Relaxed structures: Pm-3n V3Sn(110) on Fm-3m NdS(100)

3 cells of V3Sn(110) on 6 of NdS(100), with [1-11] along [011]; the film is strained by +0.8% and −5.0% in the plane and +3.0% along its normal. The learned potential PET-MAD placed the film on the substrate, for up to three pairs of terminations. DFT then relaxed up to 6 Å on each side of the interface, with the rest of the substrate held and the rest of the film rigid, and the same atoms of each slab alone.

The interface (30 Nd, 30 S, 24 Sn and 72 V atoms), relaxed in r2SCAN+rVV10:
156
Lattice="8.111 0 0 0 12.1666 0 0 0 40.96" pbc="T T F"
S 2.029 2.035 6.754
S 6.084 2.035 6.754
S 2.029 6.091 6.754
S 6.084 6.091 6.754
S 2.029 10.146 6.754
S 6.084 10.146 6.754
Nd 0 0.007 7.013
Nd 4.055 0.007 7.013
Nd 0 4.062 7.013
Nd 4.055 4.062 7.013
Nd 0 8.118 7.013
Nd 4.055 8.118 7.013
S 0 0.006 9.842
S 4.055 0.006 9.842
Nd 2.029 2.033 9.824
Nd 6.085 2.033 9.824
S 0 4.062 9.842
S 4.055 4.062 9.842
Nd 2.029 6.089 9.824
Nd 6.085 6.089 9.824
S 0 8.117 9.842
S 4.055 8.117 9.842
Nd 2.029 10.144 9.824
Nd 6.085 10.144 9.824
Nd 0 0 12.781
Nd 4.056 0 12.781
S 2.028 2.028 12.781
S 6.083 2.028 12.781
Nd 0 4.056 12.781
Nd 4.056 4.056 12.781
S 2.028 6.083 12.781
S 6.083 6.083 12.781
Nd 0 8.111 12.781
Nd 4.056 8.111 12.781
S 2.028 10.139 12.781
S 6.083 10.139 12.781
Nd 2.018 2.015 15.618
Nd 6.098 2.006 15.64
Nd 2.039 6.093 15.618
Nd 6.07 6.102 15.64
S 4.056 8.123 15.609
S 0.001 12.152 15.61
S 4.066 4.044 15.695
S 8.102 4.064 15.695
S 0.002 8.111 15.711
Nd 2.029 10.137 15.736
Nd 6.084 10.138 15.69
S 4.055 12.164 15.712
S 6.204 1.978 18.422
S 2.055 2.112 18.379
S 2.004 5.995 18.379
S 5.966 6.13 18.422
Nd 0.161 0.033 18.466
Nd 3.899 8.074 18.464
S 2.029 10.136 18.64
S 6.084 10.137 18.601
Nd 4.11 0.072 18.765
Nd 4.141 3.974 18.832
Nd 8.029 4.134 18.832
Nd 8.059 8.036 18.764
V 6.833 1.681 20.686
V 2.087 2.131 20.709
V 1.974 5.978 20.709
V 5.336 6.427 20.686
V 4.874 9.821 20.717
V 7.294 10.453 20.717
V 2.033 10.132 21.102
V 4.6 2.037 21.677
V 6.087 4.054 21.703
V 7.572 6.071 21.678
V 0.785 8.111 21.759
V 3.272 12.161 21.76
V 0.633 0.521 22.031
V 3.428 7.588 22.031
V 0.611 3.661 22.088
V 3.451 4.449 22.089
V 6.173 8.551 22.136
V 5.999 11.724 22.136
Sn 4.046 10.068 23.27
Sn 0.016 10.207 23.269
Sn 6.794 2 23.35
Sn 2.549 2.098 23.369
Sn 1.513 6.011 23.369
Sn 5.379 6.109 23.351
V 4.704 3.582 24.237
V 7.47 4.526 24.24
V 2.034 8.551 24.242
V 2.029 11.723 24.238
V 4.664 0.471 24.254
V 7.511 7.636 24.251
V 2.03 4.054 25.12
V 4.738 8.133 25.059
V 6.087 10.138 25.15
V 7.432 12.143 25.059
V 0.629 2.012 25.235
V 3.433 6.098 25.235
V 3.365 1.567 25.939
V 6.086 2.487 25.946
V 6.088 5.621 25.945
V 0.698 6.541 25.941
V 0.669 9.673 25.907
V 3.394 10.601 25.909
Sn 1.354 -0.001 26.877
Sn 5.412 -0.001 26.884
Sn 0.004 4.055 26.884
Sn 4.057 4.054 26.877
Sn 2.708 8.11 26.884
Sn 6.761 8.11 26.877
V 7.434 1.569 27.827
V 2.041 2.48 27.825
V 2.026 5.625 27.827
V 4.745 6.536 27.825
V 4.73 9.681 27.827
V 7.449 10.591 27.825
V 4.729 2.03 28.62
V 7.433 6.086 28.62
V 2.025 10.141 28.62
V 3.38 0.001 28.727
V 6.084 4.057 28.727
V 0.676 8.112 28.727
V 0.675 0.45 29.527
V 0.679 3.599 29.528
V 3.379 4.505 29.527
V 3.382 7.655 29.528
V 6.082 8.561 29.527
V 6.086 11.71 29.528
Sn 2.704 2.013 30.432
Sn 6.759 2.038 30.43
Sn 1.352 6.094 30.43
Sn 5.408 6.068 30.432
Sn 0.001 10.124 30.432
Sn 4.056 10.149 30.43
V 4.7 0.497 31.434
V 4.764 3.554 31.435
V 7.404 4.552 31.434
V 7.468 7.609 31.435
V 1.996 8.608 31.434
V 2.061 11.665 31.435
V 7.437 0.001 32.088
V 2.029 4.056 32.088
V 4.733 8.112 32.088
V 0.677 2.026 32.236
V 3.38 6.082 32.236
V 6.084 10.137 32.236
V 3.312 1.565 33.068
V 6.162 2.489 33.072
V 6.016 5.62 33.068
V 0.755 6.545 33.072
V 0.609 9.676 33.068
V 3.459 10.6 33.072
Sn 5.465 0.013 34.065
Sn 4.007 4.043 34.063
Sn 0.058 4.068 34.065
Sn 2.761 8.124 34.065
Sn 6.711 8.099 34.063
Sn 1.304 12.155 34.063

The strained slab of Pm-3n V3Sn(110) alone (24 Sn and 72 V atoms), relaxed in r2SCAN+rVV10:
96
Lattice="8.111 0 0 0 12.1666 0 0 0 26.88" pbc="T T F"
V 7.29 1.544 6.77
V 2.171 2.436 6.77
V 1.885 5.603 6.771
V 4.872 6.486 6.769
V 4.587 9.651 6.771
V 7.581 10.553 6.769
V 4.737 2.03 7.599
V 7.442 6.086 7.599
V 2.034 10.141 7.599
V 3.413 0.005 7.705
V 6.118 4.061 7.705
V 0.711 8.115 7.705
V 0.71 0.503 8.059
V 0.667 3.534 8.057
V 3.413 4.557 8.061
V 3.37 7.589 8.059
V 6.116 8.614 8.056
V 6.074 11.644 8.056
Sn 6.814 1.956 9.35
Sn 2.664 2.086 9.354
Sn 1.407 6.011 9.351
Sn 5.368 6.142 9.353
Sn 4.11 10.068 9.351
Sn 8.071 10.197 9.353
V 4.686 0.465 10.246
V 4.794 3.577 10.248
V 7.389 4.521 10.246
V 7.497 7.633 10.249
V 1.982 8.576 10.246
V 2.09 11.688 10.249
V 2.032 4.048 11.098
V 4.736 8.104 11.098
V 7.44 12.159 11.098
V 0.682 2.03 11.199
V 3.386 6.085 11.199
V 6.09 10.141 11.199
V 3.386 1.57 11.941
V 6.089 2.491 11.94
V 6.09 5.626 11.941
V 0.681 6.547 11.94
V 0.682 9.682 11.941
V 3.385 10.602 11.94
Sn 1.355 0.003 12.878
Sn 5.414 0.003 12.884
Sn 0.006 4.059 12.884
Sn 4.059 4.058 12.878
Sn 2.71 8.114 12.884
Sn 6.763 8.114 12.878
V 7.436 1.573 13.828
V 2.043 2.484 13.826
V 2.028 5.629 13.828
V 4.747 6.54 13.826
V 4.732 9.685 13.828
V 7.451 10.595 13.826
V 4.731 2.034 14.62
V 7.434 6.09 14.62
V 2.027 10.145 14.62
V 3.382 0.005 14.727
V 6.086 4.061 14.727
V 0.678 8.116 14.727
V 0.677 0.454 15.527
V 0.681 3.603 15.529
V 3.381 4.51 15.527
V 3.384 7.659 15.529
V 6.084 8.565 15.527
V 6.088 11.714 15.529
Sn 2.706 2.017 16.433
Sn 6.761 2.042 16.43
Sn 1.354 6.098 16.43
Sn 5.41 6.072 16.433
Sn 0.002 10.128 16.433
Sn 4.057 10.153 16.43
V 4.702 0.501 17.434
V 4.766 3.558 17.435
V 7.405 4.557 17.434
V 7.47 7.613 17.435
V 1.998 8.612 17.434
V 2.062 11.669 17.435
V 7.439 0.005 18.088
V 2.031 4.06 18.088
V 4.735 8.116 18.088
V 0.679 2.03 18.236
V 3.382 6.086 18.236
V 6.086 10.141 18.236
V 3.314 1.569 19.069
V 6.164 2.493 19.073
V 6.018 5.624 19.069
V 0.757 6.549 19.073
V 0.611 9.68 19.069
V 3.461 10.604 19.073
Sn 5.467 0.017 20.065
Sn 4.009 4.048 20.064
Sn 0.06 4.072 20.065
Sn 2.763 8.128 20.065
Sn 6.713 8.103 20.064
Sn 1.305 12.159 20.064

The interface (30 Nd, 30 S, 24 Sn and 72 V atoms), relaxed in r2SCAN+rVV10:
156
Lattice="8.111 0 0 0 12.1666 0 0 0 43.2" pbc="T T F"
S 2.029 2.035 7.498
S 6.084 2.035 7.498
S 2.029 6.091 7.498
S 6.084 6.091 7.498
S 2.029 10.146 7.498
S 6.084 10.146 7.498
Nd 0 0.007 7.756
Nd 4.055 0.007 7.756
Nd 0 4.062 7.756
Nd 4.055 4.062 7.756
Nd 0 8.118 7.756
Nd 4.055 8.118 7.756
S 0 0.006 10.586
S 4.055 0.006 10.586
Nd 2.029 2.033 10.568
Nd 6.085 2.033 10.568
S 0 4.062 10.586
S 4.055 4.062 10.586
Nd 2.029 6.089 10.568
Nd 6.085 6.089 10.568
S 0 8.117 10.586
S 4.055 8.117 10.586
Nd 2.029 10.144 10.568
Nd 6.085 10.144 10.568
Nd 0 0 13.525
Nd 4.056 0 13.525
S 2.028 2.028 13.525
S 6.083 2.028 13.525
Nd 0 4.056 13.525
Nd 4.056 4.056 13.525
S 2.028 6.083 13.525
S 6.083 6.083 13.525
Nd 0 8.111 13.525
Nd 4.056 8.111 13.525
S 2.028 10.139 13.525
S 6.083 10.139 13.525
Nd 2.027 6.082 16.346
Nd 6.091 6.082 16.346
Nd 2.026 2.021 16.399
Nd 6.087 2.019 16.416
Nd 2.032 10.146 16.415
Nd 6.092 10.144 16.398
S 0.004 -0.001 16.516
S 4.059 -0.001 16.544
S 0.002 4.054 16.457
S 4.058 4.058 16.496
S 0.006 8.111 16.457
S 4.06 8.106 16.494
S 2.011 6.09 19.137
S 6.112 6.08 19.134
S 1.972 2.09 19.198
S 6.06 2.1 19.235
S 2.071 10.064 19.235
S 6.157 10.075 19.194
Nd 0.009 0.002 19.664
Nd 4.065 -0.001 19.808
Nd 4.023 4.059 19.811
Nd 4.106 8.105 19.822
Nd 0.035 8.045 20.05
Nd 8.092 4.125 20.058
Sn 2.11 6.037 22.18
Sn 6.079 6.13 22.179
Sn 7.566 1.937 22.317
Sn 3.514 2.01 22.268
Sn 0.617 10.233 22.313
Sn 4.665 10.161 22.264
V 4.179 4.486 23.239
V 4.011 7.681 23.238
V 1.565 0.395 23.294
V 1.406 3.622 23.253
V 6.776 8.55 23.251
V 6.614 11.772 23.293
V 6.784 4.08 23.961
V 0.042 6.088 24.022
V 1.409 8.096 23.955
V 4.097 0.006 24.087
V 5.516 2.053 24.223
V 2.668 10.129 24.218
V 0.095 1.532 24.95
V 2.716 2.516 24.881
V 2.781 5.592 24.867
V 5.413 6.591 24.865
V 5.479 9.669 24.877
V 8.101 10.652 24.95
Sn 0.693 4.074 25.846
Sn 7.503 8.109 25.844
Sn 2.082 0.011 25.918
Sn 6.112 0.005 25.916
Sn 4.793 4.082 25.87
Sn 3.402 8.103 25.867
V 4.103 1.604 26.788
V 6.803 2.49 26.794
V 6.809 5.657 26.795
V 1.387 6.525 26.797
V 1.392 9.691 26.792
V 4.093 10.577 26.79
V 1.383 2.057 27.589
V 4.096 6.093 27.585
V 6.809 10.126 27.588
V 0.04 0.008 27.702
V 2.744 4.07 27.672
V 5.451 8.113 27.67
V 5.459 0.466 28.492
V 5.443 3.604 28.491
V 0.051 4.521 28.492
V 0.035 7.659 28.491
V 2.755 8.577 28.492
V 2.739 11.715 28.491
Sn 3.42 2.037 29.434
Sn 7.478 2.038 29.44
Sn 2.07 6.093 29.44
Sn 6.123 6.093 29.434
Sn 0.716 10.148 29.434
Sn 4.774 10.149 29.44
V 1.403 0.463 30.382
V 1.389 3.608 30.384
V 4.107 4.519 30.382
V 4.092 7.663 30.384
V 6.811 8.574 30.382
V 6.796 11.719 30.384
V 4.092 0.012 31.095
V 6.796 4.068 31.095
V 1.388 8.123 31.095
V 5.447 2.038 31.214
V 0.039 6.094 31.214
V 2.743 10.149 31.214
V 0.049 1.575 32.094
V 2.738 2.492 32.096
V 2.752 5.63 32.094
V 5.442 6.547 32.096
V 5.456 9.686 32.094
V 0.035 10.603 32.096
Sn 6.085 0.044 32.95
Sn 0.677 4.099 32.95
Sn 3.381 8.155 32.95
Sn 4.809 4.025 32.958
Sn 7.513 8.081 32.958
Sn 2.106 12.136 32.958
V 4.098 1.547 34.145
V 6.805 2.512 34.142
V 6.802 5.602 34.145
V 1.398 6.568 34.142
V 1.394 9.658 34.145
V 4.101 10.623 34.142
V 1.411 2.053 34.632
V 4.115 6.109 34.632
V 6.818 10.164 34.632
V 2.739 4.045 34.728
V 5.442 8.1 34.728
V 0.035 12.156 34.728
V 5.515 0.49 35.523
V 5.408 3.522 35.514
V 0.107 4.546 35.523
V 0.001 7.578 35.514
V 2.811 8.601 35.523
V 2.704 11.633 35.514

The strained slab of Pm-3n V3Sn(110) alone (24 Sn and 72 V atoms), relaxed in r2SCAN+rVV10:
96
Lattice="8.111 0 0 0 12.1666 0 0 0 26.88" pbc="T T F"
Sn 7.501 1.984 6.816
Sn 3.424 2.112 6.816
Sn 2.093 6.039 6.817
Sn 6.126 6.169 6.817
Sn 4.796 10.095 6.817
Sn 0.719 10.224 6.816
V 1.511 0.469 7.802
V 1.303 3.628 7.802
V 4.215 4.524 7.802
V 4.005 7.684 7.802
V 6.918 8.581 7.803
V 6.709 11.74 7.801
V 4.104 0.015 8.528
V 6.808 4.072 8.528
V 1.4 8.126 8.527
V 5.46 2.042 8.669
V 0.052 6.097 8.669
V 2.755 10.153 8.669
V 0.1 1.539 9.467
V 2.699 2.54 9.466
V 2.805 5.594 9.467
V 5.402 6.596 9.467
V 5.508 9.649 9.467
V 8.105 10.651 9.466
Sn 2.102 0.008 10.425
Sn 6.105 0.017 10.423
Sn 0.698 4.072 10.424
Sn 4.806 4.063 10.425
Sn 3.401 8.129 10.424
Sn 7.51 8.118 10.425
V 4.103 1.606 11.345
V 6.81 2.474 11.347
V 6.807 5.661 11.345
V 1.403 6.529 11.348
V 1.399 9.717 11.345
V 4.106 10.585 11.347
V 1.398 2.041 12.131
V 4.101 6.097 12.131
V 6.805 10.152 12.131
V 0.047 0.012 12.224
V 2.751 4.068 12.224
V 5.455 8.123 12.224
V 5.464 0.47 13.041
V 5.448 3.607 13.04
V 0.057 4.525 13.041
V 0.041 7.663 13.04
V 2.761 8.581 13.041
V 2.745 11.719 13.04
Sn 3.425 2.041 13.983
Sn 7.483 2.041 13.989
Sn 2.076 6.097 13.989
Sn 6.129 6.097 13.983
Sn 0.721 10.152 13.983
Sn 4.78 10.152 13.989
V 1.409 0.467 14.931
V 1.394 3.612 14.933
V 4.113 4.522 14.931
V 4.098 7.667 14.933
V 6.816 8.578 14.931
V 6.802 11.723 14.933
V 4.098 0.016 15.645
V 6.801 4.071 15.645
V 1.394 8.127 15.645
V 5.452 2.042 15.763
V 0.045 6.098 15.763
V 2.749 10.153 15.763
V 0.054 1.579 16.643
V 2.744 2.496 16.645
V 2.758 5.634 16.643
V 5.447 6.551 16.645
V 5.461 9.69 16.643
V 0.04 10.607 16.645
Sn 6.09 0.047 17.499
Sn 4.815 4.029 17.508
Sn 0.683 4.103 17.499
Sn 7.519 8.085 17.508
Sn 3.386 8.158 17.499
Sn 2.111 12.14 17.508
V 4.103 1.55 18.694
V 6.811 2.516 18.691
V 6.807 5.606 18.694
V 1.403 6.572 18.691
V 1.4 9.662 18.694
V 4.107 10.627 18.691
V 1.417 2.057 19.182
V 4.12 6.113 19.182
V 6.824 10.168 19.182
V 2.744 4.049 19.277
V 5.448 8.104 19.277
V 0.04 12.16 19.277
V 5.52 0.494 20.072
V 5.414 3.526 20.064
V 0.113 4.55 20.072
V 0.006 7.582 20.064
V 2.817 8.605 20.072
V 2.71 11.637 20.064

The interface (30 Nd, 30 S, 24 Sn and 72 V atoms), relaxed in r2SCAN+rVV10:
156
Lattice="8.111 0 0 0 12.1666 0 0 0 43.2" pbc="T T F"
S 2.029 2.035 7.112
S 6.084 2.035 7.112
S 2.029 6.091 7.112
S 6.084 6.091 7.112
S 2.029 10.146 7.112
S 6.084 10.146 7.112
Nd 0 0.007 7.37
Nd 4.055 0.007 7.37
Nd 0 4.062 7.37
Nd 4.055 4.062 7.37
Nd 0 8.118 7.37
Nd 4.055 8.118 7.37
S 0 0.006 10.199
S 4.055 0.006 10.199
Nd 2.029 2.033 10.181
Nd 6.085 2.033 10.181
S 0 4.062 10.199
S 4.055 4.062 10.199
Nd 2.029 6.089 10.181
Nd 6.085 6.089 10.181
S 0 8.117 10.199
S 4.055 8.117 10.199
Nd 2.029 10.144 10.181
Nd 6.085 10.144 10.181
Nd 0 0 13.138
Nd 4.056 0 13.138
S 2.028 2.028 13.138
S 6.083 2.028 13.138
Nd 0 4.056 13.138
Nd 4.056 4.056 13.138
S 2.028 6.083 13.138
S 6.083 6.083 13.138
Nd 0 8.111 13.138
Nd 4.056 8.111 13.138
S 2.028 10.139 13.138
S 6.083 10.139 13.138
S 4.044 8.123 15.92
S 8.108 0.029 16.045
Nd 2.036 2.045 16.026
S 4.06 4.079 16.001
S 8.103 4.072 15.967
Nd 2.018 6.093 16.034
S 8.108 8.114 15.994
Nd 6.096 10.158 16.004
S 4.052 0.005 16.102
Nd 6.078 2.042 16.053
Nd 6.079 6.097 16.061
Nd 2.006 10.157 16.075
Nd 3.934 8.173 18.693
S 2.203 2.075 18.811
Nd -0.001 4.132 18.798
S 6.144 9.998 18.755
Nd 0.08 0.087 18.91
S 6.003 2.175 18.899
S 2.069 6.025 18.863
S 6.027 6.085 18.915
S 1.962 10.174 18.992
Nd 4.146 12.128 19.146
Nd 4.074 4.146 20.13
Nd 7.461 8.051 20.679
Sn 1.096 3.355 21.544
Sn 6.528 11.512 21.453
Sn 4.036 7.378 21.594
V 2.103 9.517 22.34
V 1.877 5.864 22.355
V 4.206 0.529 22.503
V 7.209 1.788 22.451
V 7.106 5.017 22.511
V 4.698 9.836 22.476
V 1.716 1.479 23.38
V 3.119 3.527 23.406
V 4.456 5.428 23.406
V 7.109 9.676 23.382
V 0.48 11.707 23.362
V 5.899 7.597 23.548
V 0.327 7.032 23.728
V 5.803 3.12 23.876
V 3.071 8.052 24.021
V 3.093 11.094 23.982
V 5.782 12.091 24.02
V 0.339 3.983 24.072
Sn 1.085 9.562 25.027
Sn 3.814 1.47 25.074
Sn 7.752 1.517 25.1
Sn 6.526 5.526 25.134
Sn 2.342 5.579 25.065
Sn 5.062 9.62 25.139
V 1.751 3.038 25.975
V 4.428 3.991 25.98
V 4.44 7.074 25.984
V 7.145 8.062 25.994
V 7.151 11.142 25.99
V 1.704 12.109 26.002
V 7.13 3.52 26.829
V 1.718 7.583 26.8
V 4.424 11.633 26.828
V 5.765 1.48 26.947
V 3.046 9.591 26.919
V 0.403 5.541 26.951
V 0.369 1.024 27.692
V 3.089 1.942 27.693
V 3.073 5.08 27.692
V 5.793 5.998 27.693
V 5.777 9.136 27.692
V 0.385 10.053 27.693
Sn 1.05 3.514 28.634
Sn 5.108 3.514 28.641
Sn 3.753 7.569 28.634
Sn 7.811 7.569 28.641
Sn 2.404 11.625 28.641
Sn 6.457 11.625 28.634
V 4.426 1.029 29.584
V 7.145 1.939 29.582
V 7.13 5.084 29.584
V 1.737 5.995 29.582
V 1.722 9.14 29.584
V 4.441 10.051 29.582
V 1.718 1.486 30.32
V 4.421 5.542 30.32
V 7.125 9.598 30.32
V 3.079 3.526 30.44
V 5.783 7.582 30.44
V 0.375 11.637 30.44
V 5.789 3.053 31.272
V 0.383 3.976 31.301
V 0.382 7.109 31.272
V 3.086 8.031 31.301
V 3.085 11.165 31.272
V 5.79 12.087 31.301
Sn 3.72 1.511 32.157
Sn 7.831 1.473 32.173
Sn 2.424 5.529 32.173
Sn 6.424 5.566 32.157
Sn 1.016 9.622 32.157
Sn 5.127 9.584 32.173
V 4.396 4 33.221
V 7.099 8.056 33.221
V 1.692 12.111 33.221
V 1.736 3.034 33.318
V 4.439 7.09 33.318
V 7.143 11.145 33.318
V 7.179 3.545 33.849
V 1.772 7.601 33.849
V 4.476 11.656 33.849
V 5.764 1.547 33.939
V 0.356 5.603 33.939
V 3.06 9.658 33.939
V 0.296 0.863 34.751
V 3.237 1.916 34.785
V 3 4.919 34.751
V 5.941 5.971 34.785
V 5.703 8.974 34.751
V 0.534 10.027 34.785
Sn 5.208 3.53 35.866
Sn 7.911 7.586 35.866
Sn 2.504 11.641 35.866

The strained slab of Pm-3n V3Sn(110) alone (24 Sn and 72 V atoms), relaxed in r2SCAN+rVV10:
96
Lattice="8.111 0 0 0 12.1666 0 0 0 28" pbc="T T F"
Sn 1.255 2.969 6.77
Sn 3.957 7.027 6.768
Sn 6.659 11.081 6.77
V 4.347 0.282 7.848
V 7.42 1.33 7.836
V 2.014 5.386 7.835
V 1.643 8.393 7.847
V 4.713 9.443 7.836
V 7.06 4.346 7.851
V 1.893 1.17 8.744
V 3.317 3.236 8.701
V 4.598 5.227 8.742
V 6.018 7.293 8.703
V 7.299 9.28 8.743
V 0.608 11.347 8.703
V 0.617 6.812 9.35
V 6.026 2.759 9.353
V 0.532 3.642 9.402
V 3.236 7.697 9.401
V 3.32 10.869 9.351
V 5.941 11.753 9.403
Sn 3.998 1.19 10.43
Sn 6.7 5.246 10.432
Sn 1.292 9.3 10.43
Sn 7.948 1.148 10.475
Sn 2.541 5.203 10.473
Sn 5.242 9.259 10.474
V 1.903 2.679 11.362
V 4.648 3.689 11.354
V 4.606 6.734 11.363
V 7.35 7.746 11.356
V 7.309 10.789 11.362
V 1.944 11.801 11.354
V 7.306 3.205 12.157
V 1.899 7.26 12.157
V 4.602 11.316 12.157
V 5.959 1.184 12.309
V 0.553 5.239 12.309
V 3.254 9.294 12.31
V 0.546 0.718 13.057
V 3.265 1.636 13.057
V 3.249 4.773 13.057
V 5.969 5.691 13.057
V 5.953 8.829 13.057
V 0.562 9.747 13.057
Sn 1.226 3.207 13.999
Sn 5.284 3.207 14.006
Sn 3.93 7.263 13.999
Sn 7.988 7.263 14.006
Sn 2.58 11.318 14.006
Sn 6.633 11.318 13.999
V 4.603 0.722 14.949
V 7.321 1.633 14.947
V 7.306 4.778 14.949
V 1.914 5.688 14.947
V 1.899 8.833 14.949
V 4.617 9.744 14.947
V 1.894 1.18 15.685
V 4.598 5.235 15.685
V 7.302 9.291 15.685
V 3.256 3.22 15.805
V 5.959 7.275 15.805
V 0.552 11.331 15.805
V 5.965 2.747 16.636
V 0.558 6.802 16.636
V 3.262 10.858 16.636
V 0.559 3.669 16.666
V 3.263 7.725 16.666
V 5.966 11.78 16.666
Sn 3.896 1.204 17.522
Sn 8.007 1.167 17.538
Sn 2.6 5.222 17.538
Sn 6.6 5.26 17.522
Sn 1.193 9.315 17.522
Sn 5.304 9.278 17.538
V 4.572 3.694 18.586
V 7.276 7.749 18.586
V 1.868 11.805 18.586
V 1.912 2.728 18.682
V 4.616 6.783 18.682
V 7.319 10.838 18.682
V 7.356 3.238 19.214
V 1.948 7.294 19.214
V 4.652 11.349 19.214
V 5.94 1.241 19.304
V 0.533 5.296 19.304
V 3.237 9.352 19.304
V 0.472 0.557 20.116
V 3.176 4.612 20.116
V 5.88 8.668 20.116
V 3.414 1.609 20.15
V 6.117 5.665 20.15
V 0.71 9.72 20.15
Sn 5.384 3.223 21.231
Sn 8.088 7.279 21.231
Sn 2.68 11.335 21.231
